Relaxed structures: P63/mmc Re(0001) on Fm-3m YN(100)

9 cells of Re(0001) on 5 of YN(100), with [1-100] along [001]; the film is strained by +2.6% and −1.3% in the plane and −0.3% along its normal. The learned potential PET-MAD placed the film on the substrate, for up to three pairs of terminations. DFT then relaxed up to 6 Å on each side of the interface, with the rest of the substrate held and the rest of the film rigid, and the same atoms of each slab alone.

The interface (N50Re54Y50), relaxed in r2SCAN+rVV10:
154
Lattice="3.4554 3.4554 0 -10.3662 6.9108 0 0 0 50.4" pbc="T T F"
Y -1.728 1.726 7.48
N -3.46 3.452 7.517
N -0.005 3.452 7.517
N 3.451 3.452 7.517
Y -5.183 5.181 7.48
Y -1.728 5.181 7.48
N -6.915 6.907 7.517
N -3.46 6.908 7.517
Y -8.639 8.636 7.48
Y -5.183 8.636 7.48
N -1.733 1.727 9.844
N 1.723 1.727 9.844
N -5.188 5.182 9.844
N -1.733 5.182 9.844
N -5.188 8.638 9.844
Y -3.452 3.456 9.861
Y 0.003 3.456 9.861
Y -10.363 6.911 9.861
Y -6.907 6.911 9.861
Y -3.452 6.911 9.861
N 0 0 12.314
Y -1.728 1.728 12.314
Y 1.728 1.728 12.314
N -3.455 3.455 12.314
N 0 3.455 12.314
Y -5.183 5.183 12.314
Y -1.728 5.183 12.314
N -6.911 6.911 12.314
N -3.455 6.911 12.314
Y -5.183 8.639 12.314
Y 0 0 14.758
N -1.728 1.728 14.758
N 1.728 1.728 14.758
Y -3.455 3.455 14.758
Y 0 3.455 14.758
N -5.183 5.183 14.758
N -1.728 5.183 14.758
Y -6.911 6.911 14.758
Y -3.455 6.911 14.758
N -5.183 8.639 14.758
N 0 0 17.201
Y -1.728 1.728 17.201
Y 1.728 1.728 17.201
N -3.455 3.455 17.201
N 0 3.455 17.201
Y -5.183 5.183 17.201
Y -1.728 5.183 17.201
N -6.911 6.911 17.201
N -3.455 6.911 17.201
Y -5.183 8.639 17.201
Y 0 0 19.644
N -1.728 1.728 19.644
N 1.728 1.728 19.644
Y -3.455 3.455 19.644
Y 0 3.455 19.644
N -5.183 5.183 19.644
N -1.728 5.183 19.644
Y -6.911 6.911 19.644
Y -3.455 6.911 19.644
N -5.183 8.639 19.644
N 0 0 22.087
Y -1.728 1.728 22.087
Y 1.728 1.728 22.087
N -3.455 3.455 22.087
N 0 3.455 22.087
Y -5.183 5.183 22.087
Y -1.728 5.183 22.087
N -6.911 6.911 22.087
N -3.455 6.911 22.087
Y -5.183 8.639 22.087
Y 0 0 24.531
N -1.728 1.728 24.531
N 1.728 1.728 24.531
Y -3.455 3.455 24.531
Y 0 3.455 24.531
N -5.183 5.183 24.531
N -1.728 5.183 24.531
Y -6.911 6.911 24.531
Y -3.455 6.911 24.531
N -5.183 8.639 24.531
N 0 0.006 26.943
N -3.448 6.909 26.942
Y -5.178 8.64 26.936
Y -1.72 1.722 26.979
Y 1.728 1.731 26.957
N -3.451 3.447 27.001
N -0.009 3.459 27.001
Y -5.179 5.182 26.959
Y -1.735 5.191 26.979
N -6.91 6.912 26.972
Y -3.486 6.949 29.315
N -5.184 8.63 29.271
Y -6.869 10.334 29.309
N -1.662 1.634 29.443
N 1.702 1.754 29.426
Y -3.45 3.461 29.385
Y -0.001 3.469 29.383
N -5.16 5.158 29.425
N -1.819 5.247 29.443
Y -6.895 6.92 29.385
Re 1.688 1.821 31.521
Re -5.102 5.142 31.539
Re -1.387 1.385 31.587
Re -2.068 5.52 31.594
Re -4.258 7.71 32.038
Re -6.138 9.582 32.049
Re -3.24 3.039 32.187
Re -0.408 3.664 32.19
Re -6.955 6.878 32.211
Re 0.442 0.876 33.933
Re -2.58 7.351 33.922
Re -3.401 4.729 34.048
Re 1.28 3.51 34.055
Re -5.277 6.53 34.149
Re -1.532 2.657 34.234
Re -0.802 5.377 34.235
Re -8.026 5.785 34.218
Re -7.288 8.539 34.16
Re -1.128 1.144 36.38
Re 1.531 1.912 36.389
Re -3.052 3.104 36.364
Re -0.344 3.853 36.361
Re -4.994 4.979 36.382
Re -2.306 5.775 36.382
Re -6.877 6.939 36.37
Re -4.183 7.682 36.354
Re -6.128 9.628 36.361
Re 0.425 0.81 38.543
Re -1.494 2.73 38.543
Re 1.193 3.497 38.543
Re -3.414 4.649 38.543
Re -0.726 5.417 38.543
Re -8.021 5.801 38.543
Re -5.333 6.569 38.543
Re -2.646 7.337 38.543
Re -7.253 8.489 38.543
Re -1.122 1.183 40.798
Re 1.566 1.95 40.798
Re -3.042 3.102 40.798
Re -0.354 3.87 40.798
Re -4.961 5.022 40.798
Re -2.274 5.79 40.798
Re -6.881 6.941 40.798
Re -4.193 7.709 40.798
Re -6.113 9.629 40.798
Re 0.426 0.814 42.904
Re -1.494 2.733 42.904
Re 1.194 3.501 42.904
Re -3.413 4.653 42.904
Re -0.726 5.421 42.904
Re -8.021 5.805 42.904
Re -5.333 6.572 42.904
Re -2.646 7.34 42.904
Re -7.253 8.492 42.904

The strained slab of P63/mmc Re(0001) alone (Re54), relaxed in r2SCAN+rVV10:
54
Lattice="3.4554 3.4554 0 -10.3662 6.9108 0 0 0 24" pbc="T T F"
Re -1.111 1.197 6.552
Re 1.576 1.965 6.552
Re -3.031 3.117 6.552
Re -0.343 3.885 6.553
Re -4.951 5.037 6.552
Re -2.263 5.805 6.552
Re -6.87 6.956 6.553
Re -4.183 7.724 6.552
Re -6.103 9.644 6.553
Re 0.435 0.827 8.634
Re -1.485 2.747 8.634
Re 1.202 3.514 8.634
Re -3.405 4.666 8.634
Re -0.717 5.434 8.634
Re -8.012 5.818 8.634
Re -5.324 6.586 8.634
Re -2.637 7.354 8.634
Re -7.244 8.505 8.634
Re -1.099 1.195 10.938
Re 1.589 1.963 10.938
Re -3.018 3.114 10.938
Re -0.331 3.882 10.938
Re -4.938 5.034 10.938
Re -2.25 5.802 10.938
Re -6.857 6.954 10.938
Re -4.17 7.721 10.938
Re -6.09 9.641 10.938
Re 0.46 0.839 13.099
Re -1.46 2.759 13.099
Re 1.228 3.526 13.099
Re -3.379 4.678 13.099
Re -0.692 5.446 13.099
Re -7.986 5.83 13.099
Re -5.299 6.598 13.099
Re -2.611 7.366 13.099
Re -7.218 8.517 13.099
Re -1.087 1.211 15.354
Re 1.6 1.979 15.354
Re -3.007 3.131 15.354
Re -0.319 3.899 15.354
Re -4.926 5.051 15.354
Re -2.239 5.819 15.354
Re -6.846 6.97 15.354
Re -4.159 7.738 15.354
Re -6.078 9.658 15.354
Re 0.461 0.843 17.459
Re -1.459 2.762 17.459
Re 1.228 3.53 17.459
Re -3.379 4.682 17.459
Re -0.691 5.45 17.459
Re -7.986 5.834 17.459
Re -5.298 6.601 17.459
Re -2.611 7.369 17.459
Re -7.218 8.521 17.459
